Relaxed structures from a DFT study of a free-standing (001) film of 3 cation layers cut from polar orthorhombic (Pca21) HfO2; polar axis c, with 1 × (OH⁻ added on the positive face and H⁺ added on the negative face) per 26 Å² cell

They can include metastable forms, forms that only their symmetry keeps from distorting, and reference structures, such as a clean host or a free molecule. Many lattices were held, and may come from another functional. Learned potentials proposed many of the starting structures, and made any amorphous part.

A film (2 H, 6 Hf and 13 O atoms), relaxed in r2SCAN+rVV10:
21
Lattice="5.0147 0 0 0 5.2247 0 0 0 22.2" pbc="T T F"
H 1.405 2.075 6.991
O 2.125 1.407 7.086
O 0.313 3.317 7.692
O 4.387 0.536 8.217
Hf 3.687 2.354 8.342
Hf 1.184 5.077 8.372
O 2.644 3.865 9.307
O 2.18 1.271 9.614
O 4.499 2.094 10.295
O 0.445 4.602 10.303
Hf 3.702 0.232 10.763
Hf 1.306 2.777 10.816
O 2.737 3.966 11.885
O 2.3 1.373 12.063
O 4.676 0.676 12.726
O 0.376 3.288 12.753
Hf 1.501 5.012 13.236
Hf 3.572 2.509 13.275
O 2.657 3.818 14.413
O 2.428 1.151 14.589
H 2.854 0.545 15.209

A film (2 H, 6 Hf and 13 O atoms), relaxed in r2SCAN+rVV10:
21
Lattice="5.0147 0 0 0 5.2247 0 0 0 22.1" pbc="T T F"
H 1.416 2.05 6.988
O 2.135 1.383 7.085
O 0.317 3.293 7.7
O 4.387 0.513 8.239
Hf 3.689 2.333 8.353
Hf 1.186 5.054 8.378
O 2.658 3.853 9.316
O 2.177 1.258 9.608
O 4.498 2.065 10.316
O 0.453 4.575 10.306
Hf 3.694 0.193 10.745
Hf 1.308 2.753 10.837
O 2.754 3.937 11.894
O 2.321 1.317 12.046
O 4.686 0.641 12.771
O 0.401 3.268 12.755
Hf 3.596 2.461 13.24
Hf 1.529 4.981 13.291
O 2.647 3.733 14.416
O 2.375 1.177 14.606
H 1.973 1.893 15.112

A film (2 H, 6 Hf and 13 O atoms), relaxed in r2SCAN+rVV10:
21
Lattice="5.0147 0 0 0 5.2247 0 0 0 22.1" pbc="T T F"
O 2.029 1.313 7.012
H 0.842 2.554 7.065
O 0.193 3.246 7.375
Hf 3.488 2.179 8.113
O 4.353 0.417 8.183
Hf 1.2 5.087 8.211
O 2.519 3.713 9.041
O 2.18 1.179 9.509
O 4.5 2.097 10.121
O 0.481 4.574 10.199
Hf 3.785 0.247 10.651
Hf 1.295 2.751 10.678
O 2.763 3.961 11.712
O 2.329 1.379 11.928
O 4.71 0.69 12.562
O 0.401 3.292 12.627
Hf 3.591 2.523 13.126
Hf 1.538 5.013 13.073
O 2.694 3.84 14.259
O 2.443 1.165 14.435
H 2.852 0.586 15.088
